Relaxed point defects in Sc2Ge2O7 (C2/m)

Each is one defect in a periodic cell, named by the atoms that it adds and removes. Nearby atoms may have rearranged, and its site needn't be the most stable one. Unless it was free, the lattice is the bulk crystal's, which may come from another functional.

One interstitial Al atom (AlGe12O42Sc12, net moment 1 μB), relaxed in r2SCAN with the lattice free:
67
Lattice="0.0068 8.812 -0.0014 -2.1142 -0.0026 9.5932 6.6432 -13.2138 14.3782" pbc="T T T"
O 0.437 4.437 1.333
O -0.51 8.51 2.5
Ge 1.163 4.478 2.923
O 0.852 3.003 3.809
O 0.827 5.927 3.861
Sc 2.16 -1.599 4.829
O 0.224 -1.287 5.742
O 0.235 1.606 5.76
O 2.397 0.115 6.114
O -0.848 4.481 6.101
Ge 0.05 0.179 6.717
O 1.618 4.062 6.854
Ge 3.275 0.13 7.648
Ge 0.075 4.333 7.615
O 0.785 0.043 8.308
O 3.151 -1.341 8.591
O 2.956 1.583 8.569
O -0.24 2.882 8.56
O 0.153 5.676 8.733
Sc 4.312 -6.005 9.573
Sc 1.213 -1.613 9.579
Sc 1.1 1.706 9.615
Sc -2.028 6.084 9.7
O 2.358 -5.751 10.559
O 2.506 -2.834 10.599
O -0.688 -1.42 10.579
O -0.842 1.477 10.617
O 4.685 -4.349 10.782
O 1.55 0.07 10.879
Ge 2.278 -4.298 11.524
Ge -1.019 0.013 11.552
O 3.899 -0.463 12.32
O 0.765 -4.266 12.371
Al 5.211 -4.152 12.459
Ge 2.227 -0.006 12.497
O 3.3 -4.289 12.993
O -0.162 0.107 13.087
O 5.365 -5.806 13.222
O 2.12 1.508 13.377
O 5.3 -2.778 13.501
O 1.896 -1.428 13.482
Sc 3.435 -6.02 14.347
Sc 6.621 -10.42 14.405
Sc 3.398 -2.573 14.396
Sc 0.115 1.783 14.384
O 1.547 -5.79 15.248
O 4.668 -10.142 15.44
O 4.791 -7.24 15.358
O 1.385 -2.869 15.404
O 3.722 -4.325 15.638
Ge 1.179 -4.386 16.242
Ge 4.423 -8.664 16.328
O 2.74 -8.437 16.598
Ge 4.46 -4.414 17.236
O 1.91 -4.35 17.83
O 5.185 -8.733 17.899
O 4.271 -2.929 18.15
O 4.127 -5.847 18.215
Sc 2.32 -2.738 19.135
Sc 5.533 -10.397 19.151
Sc 5.547 -7.067 19.154
O 3.182 -7.546 20.116
O 3.655 -10.346 20.191
Ge 3.306 -8.934 21.175
Ge 4.745 -6.192 21.621
O 4.959 -4.3 21.585
O 4.241 -8.75 22.684
